Relaxed structures: Cmcm TiSi2(010) on R-3 BaSnF6(11-20)

5 cells of TiSi2(010) on 2 of BaSnF6(11-20), with [10-1] along [1-10-1]; the film is strained by +1.3% and −2.7% in the plane and +0.4% along its normal. The learned potential PET-MAD placed the film on the substrate, for up to three pairs of terminations. DFT then relaxed up to 6 Å on each side of the interface, with the rest of the substrate held and the rest of the film rigid, and the same atoms of each slab alone.

The interface (10 Ba, 60 F, 40 Si, 10 Sn and 20 Ti atoms), relaxed in r2SCAN+rVV10:
140
Lattice="4.8797 0 0 2.4373 12.6764 0 0 0 44.8" pbc="T T F"
F 0.851 2.129 6.784
F 4.509 8.467 6.784
F 3.311 3.863 7.092
F 2.089 10.201 7.092
F 1.042 4.99 7.771
F 4.701 11.329 7.771
Sn 1.802 3.184 8.135
Sn 5.461 9.522 8.135
Ba 3.676 6.325 8.357
Ba 2.455 12.664 8.357
F 2.617 1.412 8.573
F 6.276 7.75 8.573
F 5.191 2.666 9.343
F 3.969 9.004 9.343
F 2.727 4.037 9.695
F 6.385 10.375 9.695
F 5.161 5.479 10.454
F 3.94 11.817 10.454
F 4.01 0.502 10.875
F 2.789 6.84 10.875
F 1.764 1.794 11.526
F 5.422 8.132 11.526
Ba 4.259 3.169 11.891
Ba 3.038 9.507 11.891
Sn 1.22 6.334 11.971
Sn 4.878 12.672 11.971
F 1.898 4.525 12.371
F 5.556 10.863 12.371
F 4.524 5.825 13.043
F 3.303 12.163 13.043
F 3.391 0.873 13.458
F 2.17 7.211 13.458
F 0.878 2.297 14.114
F 4.536 8.635 14.114
F 3.403 3.682 14.529
F 2.182 10.02 14.529
F 1.15 4.983 15.201
F 4.809 11.321 15.201
Ba 0 0 15.616
Sn 1.829 3.169 15.616
Ba 3.659 6.338 15.616
Sn 5.488 9.507 15.616
F 2.508 1.356 16.031
F 6.167 7.694 16.031
F 5.135 2.656 16.703
F 3.914 8.994 16.703
F 2.781 4.042 17.118
F 6.439 10.38 17.118
F 5.147 5.466 17.774
F 3.926 11.804 17.774
F 4.014 0.513 18.189
F 2.793 6.851 18.189
F 1.761 1.814 18.861
F 5.42 8.152 18.861
Sn 2.429 0.008 19.265
Sn 1.227 6.336 19.252
Ba 3.047 9.511 19.289
Ba 4.288 3.173 19.389
F 1.894 4.537 19.675
F 5.542 10.874 19.694
F 4.484 5.879 20.272
F 3.319 12.151 20.383
F 3.31 0.807 20.85
F 2.146 7.247 20.752
F 0.812 2.169 21.572
F 4.519 8.633 21.683
F 3.416 3.737 21.884
F 2.109 10.181 21.895
F 1.135 5.007 22.331
Ba 3.764 6.225 22.786
F 4.65 11.168 22.868
Ba 4.8 0.105 22.961
Sn 5.602 9.473 23.097
Sn 1.805 3.232 23.152
F 1.705 7.825 23.378
F 4.348 8.614 24.431
F 2.076 0.553 24.488
F 4.355 3.147 24.531
F 6.674 10.508 24.484
F 2.13 5.412 24.628
Ti 1.975 0.573 26.433
Ti 4.401 3.127 26.444
Ti 2.003 5.634 26.514
Ti 4.401 8.237 26.552
Ti 6.824 10.698 26.577
Si 4.419 0.573 26.944
Si 1.956 3.097 27.005
Si 4.44 5.691 26.986
Si 1.958 8.167 26.995
Si 4.389 10.747 27.009
Si 3.196 1.837 28.587
Si 5.625 4.387 28.61
Si 3.199 6.928 28.613
Si 5.621 9.458 28.608
Si 3.173 12.007 28.603
Ti 0.752 1.855 29.254
Ti 3.186 4.383 29.258
Ti 5.633 6.922 29.267
Ti 3.183 9.461 29.272
Ti 5.617 12 29.264
Si 1.968 0.586 31.239
Si 4.405 3.121 31.238
Si 1.967 5.656 31.241
Si 4.406 8.193 31.24
Si 6.844 10.729 31.24
Si 4.407 0.587 31.255
Si 1.966 3.12 31.251
Si 4.407 5.656 31.254
Si 1.966 8.192 31.257
Si 4.403 10.729 31.254
Ti 3.187 1.854 33.242
Ti 5.626 4.389 33.242
Ti 3.186 6.925 33.242
Ti 5.625 9.46 33.242
Ti 3.185 11.995 33.242
Si 0.748 1.854 33.867
Si 3.187 4.389 33.867
Si 5.627 6.924 33.867
Si 3.186 9.459 33.867
Si 5.625 11.995 33.867
Si 1.966 0.588 35.489
Si 4.405 3.123 35.489
Si 1.965 5.658 35.489
Si 4.404 8.194 35.489
Si 6.844 10.729 35.489
Ti 4.407 0.585 35.987
Ti 1.967 3.121 35.987
Ti 4.406 5.656 35.987
Ti 1.966 8.191 35.987
Ti 4.405 10.726 35.987
Si 0.749 1.851 38.024
Si 3.186 1.855 38.011
Si 3.188 4.387 38.024
Si 5.626 4.39 38.011
Si 3.185 6.926 38.011
Si 5.628 6.922 38.024
Si 3.187 9.457 38.024
Si 5.625 9.461 38.011
Si 3.184 11.996 38.011
Si 5.627 11.993 38.024

The strained slab of Cmcm TiSi2(010) alone (40 Si and 20 Ti atoms), relaxed in r2SCAN+rVV10:
60
Lattice="4.8797 0 0 2.4373 12.6764 0 0 0 25.6" pbc="T T F"
Si 4.381 10.733 6.534
Si 1.976 3.129 6.668
Ti 1.965 0.583 6.981
Ti 4.415 3.117 7.034
Ti 1.991 5.638 7.033
Ti 4.353 8.24 7.014
Ti 6.821 10.742 7.011
Si 4.423 5.66 7.438
Si 4.404 0.588 7.498
Si 1.921 8.209 7.452
Si 3.065 1.96 8.902
Si 0.877 4.286 8.896
Si 5.449 9.601 8.868
Si 3.317 11.876 8.873
Si 3.175 6.933 9.04
Ti 0.679 1.802 9.708
Ti 3.26 4.42 9.72
Ti 5.615 6.939 9.68
Ti 3.075 9.436 9.726
Ti 5.692 12.061 9.718
Si 1.959 0.593 11.666
Si 4.4 0.593 11.695
Si 1.963 3.127 11.674
Si 4.404 3.124 11.679
Si 1.967 5.659 11.666
Si 4.41 5.662 11.69
Si 1.94 8.204 11.693
Si 4.384 8.205 11.666
Si 4.39 10.737 11.673
Si 6.829 10.74 11.683
Ti 3.177 1.861 13.688
Ti 5.617 4.397 13.688
Ti 3.176 6.932 13.688
Ti 5.616 9.467 13.688
Ti 3.175 12.002 13.688
Si 0.738 1.861 14.313
Si 3.178 4.396 14.313
Si 5.617 6.931 14.313
Si 3.177 9.467 14.313
Si 5.616 12.002 14.313
Si 1.957 0.595 15.935
Si 4.396 3.13 15.935
Si 1.956 5.666 15.935
Si 4.395 8.201 15.935
Si 6.834 10.736 15.935
Ti 4.398 0.593 16.433
Ti 1.957 3.128 16.433
Ti 4.397 5.663 16.433
Ti 1.956 8.199 16.433
Ti 4.396 10.734 16.433
Si 0.74 1.859 18.47
Si 3.177 1.862 18.457
Si 3.179 4.394 18.47
Si 5.616 4.398 18.457
Si 3.176 6.933 18.457
Si 5.618 6.929 18.47
Si 3.178 9.465 18.47
Si 5.615 9.468 18.457
Si 3.175 12.004 18.457
Si 5.617 12 18.47

The interface (10 Ba, 60 F, 40 Si, 10 Sn and 20 Ti atoms), relaxed in r2SCAN+rVV10:
140
Lattice="4.8797 0 0 2.4373 12.6764 0 0 0 44.8" pbc="T T F"
F 0.851 2.129 6.589
F 4.509 8.467 6.589
F 3.311 3.863 6.897
F 2.089 10.201 6.897
F 1.042 4.99 7.576
F 4.701 11.329 7.576
Sn 1.802 3.184 7.94
Sn 5.461 9.522 7.94
Ba 3.676 6.325 8.162
Ba 2.455 12.664 8.162
F 2.617 1.412 8.378
F 6.276 7.75 8.378
F 5.191 2.666 9.148
F 3.969 9.004 9.148
F 2.727 4.037 9.5
F 6.385 10.375 9.5
F 5.161 5.479 10.259
F 3.94 11.817 10.259
F 4.01 0.502 10.68
F 2.789 6.84 10.68
F 1.764 1.794 11.331
F 5.422 8.132 11.331
Ba 4.259 3.169 11.696
Ba 3.038 9.507 11.696
Sn 1.22 6.334 11.776
Sn 4.878 12.672 11.776
F 1.898 4.525 12.176
F 5.556 10.863 12.176
F 4.524 5.825 12.848
F 3.303 12.163 12.848
F 3.391 0.873 13.263
F 2.17 7.211 13.263
F 0.878 2.297 13.919
F 4.536 8.635 13.919
F 3.403 3.682 14.334
F 2.182 10.02 14.334
F 1.15 4.983 15.006
F 4.809 11.321 15.006
Ba 0 0 15.421
Sn 1.829 3.169 15.421
Ba 3.659 6.338 15.421
Sn 5.488 9.507 15.421
F 2.508 1.356 15.836
F 6.167 7.694 15.836
F 5.135 2.656 16.508
F 3.914 8.994 16.508
F 2.781 4.042 16.923
F 6.439 10.38 16.923
F 5.147 5.466 17.579
F 3.926 11.804 17.579
F 4.014 0.513 17.994
F 2.793 6.851 17.994
F 1.761 1.814 18.666
F 5.42 8.152 18.666
Sn 2.438 0.004 19.068
Ba 4.274 3.175 19.073
Sn 1.222 6.342 19.068
Ba 3.058 9.511 19.139
F 1.881 4.534 19.487
F 5.554 10.878 19.493
F 4.508 5.874 20.133
F 3.328 12.163 20.189
F 3.383 0.848 20.579
F 2.16 7.216 20.575
F 0.921 2.284 21.219
F 4.554 8.709 21.448
F 3.381 3.671 21.575
F 2.102 10.105 21.71
F 1.113 5.001 22.273
Ba 4.865 0.082 22.704
Sn 1.841 3.201 22.723
Ba 3.713 6.362 22.662
F 4.705 11.295 22.673
Sn 5.567 9.525 22.968
F 2.542 1.398 23.189
F 1.514 7.739 23.222
F 5.152 2.67 23.772
F 2.799 4.251 24.076
F 4.164 8.747 24.112
F 6.64 10.568 24.291
Si 4.316 0.722 26.448
Si 4.328 5.767 26.46
Si 1.865 8.297 26.544
Si 1.887 3.236 26.641
Si 4.295 10.855 26.551
Ti 1.877 0.708 26.946
Ti 4.306 8.308 26.907
Ti 6.737 10.847 26.891
Ti 4.327 3.243 26.966
Ti 1.884 5.772 26.96
Si 0.66 1.976 28.931
Si 3.098 1.976 28.935
Si 3.1 4.51 28.94
Si 5.541 4.511 28.94
Si 3.099 7.049 28.92
Si 5.537 7.049 28.914
Si 3.09 9.582 28.902
Si 5.532 9.578 28.907
Si 3.089 12.113 28.909
Si 5.531 12.111 28.911
Ti 4.317 0.705 30.924
Ti 1.878 3.243 30.936
Ti 4.317 5.781 30.929
Ti 1.875 8.317 30.918
Ti 4.314 10.847 30.913
Si 1.877 0.709 31.53
Si 4.316 3.244 31.53
Si 1.876 5.779 31.53
Si 4.315 8.314 31.53
Si 6.755 10.85 31.53
Si 0.659 1.976 33.12
Si 3.098 4.512 33.12
Si 5.537 7.047 33.12
Si 3.097 9.582 33.12
Si 5.536 12.118 33.12
Ti 3.099 1.975 33.692
Ti 5.538 4.51 33.692
Ti 3.098 7.046 33.692
Ti 5.537 9.581 33.692
Ti 3.096 12.116 33.692
Si 1.881 0.712 35.705
Si 4.321 0.71 35.695
Si 1.88 3.245 35.695
Si 4.32 3.248 35.705
Si 1.88 5.783 35.705
Si 4.32 5.78 35.695
Si 1.879 8.316 35.695
Si 4.319 8.318 35.705
Si 4.319 10.851 35.695
Si 6.758 10.853 35.705
Ti 0.655 1.975 37.665
Ti 3.094 4.51 37.665
Ti 5.534 7.045 37.665
Ti 3.093 9.58 37.665
Ti 5.532 12.116 37.665
Si 3.095 1.974 38.281
Si 5.534 4.509 38.281
Si 3.094 7.044 38.281
Si 5.533 9.579 38.281
Si 3.093 12.115 38.281

The strained slab of Cmcm TiSi2(010) alone (40 Si and 20 Ti atoms), relaxed in r2SCAN+rVV10:
60
Lattice="4.8797 0 0 2.4373 12.6764 0 0 0 25.6" pbc="T T F"
Si 4.678 0.974 6.927
Si 2.238 3.509 6.926
Si 4.677 6.044 6.926
Si 2.237 8.579 6.927
Si 4.676 11.115 6.926
Ti 2.238 0.974 7.43
Ti 4.678 3.509 7.43
Ti 2.237 6.044 7.43
Ti 4.677 8.58 7.43
Ti 2.236 11.115 7.43
Si 1.018 2.242 9.403
Si 3.458 2.242 9.407
Si 1.017 4.777 9.407
Si 3.457 4.777 9.403
Si 3.457 7.312 9.407
Si 5.897 7.312 9.403
Si 3.456 9.848 9.403
Si 5.896 9.848 9.407
Si 3.456 12.383 9.407
Si 5.896 12.383 9.403
Ti 4.677 0.974 11.407
Ti 2.237 3.509 11.407
Ti 4.676 6.045 11.407
Ti 2.236 8.58 11.407
Ti 4.675 11.115 11.407
Si 2.237 0.974 12.01
Si 4.677 3.509 12.01
Si 2.236 6.045 12.01
Si 4.676 8.58 12.01
Si 2.235 11.115 12.01
Si 1.019 2.242 13.6
Si 3.458 4.777 13.6
Si 5.897 7.313 13.6
Si 3.457 9.848 13.6
Si 5.896 12.383 13.6
Ti 3.459 2.241 14.172
Ti 1.018 4.776 14.172
Ti 3.458 7.311 14.172
Ti 5.897 9.847 14.172
Ti 3.457 12.382 14.172
Si 2.241 0.978 16.185
Si 4.681 0.976 16.176
Si 2.241 3.511 16.176
Si 4.68 3.513 16.185
Si 2.24 6.049 16.185
Si 4.68 6.046 16.176
Si 2.24 8.581 16.176
Si 4.679 8.584 16.185
Si 2.239 11.119 16.185
Si 4.679 11.117 16.176
Ti 1.015 2.24 18.146
Ti 3.454 4.776 18.146
Ti 5.894 7.311 18.146
Ti 3.453 9.846 18.146
Ti 5.893 12.381 18.146
Si 3.455 2.239 18.761
Si 1.015 4.775 18.761
Si 3.454 7.31 18.761
Si 5.894 9.845 18.761
Si 3.453 12.38 18.761
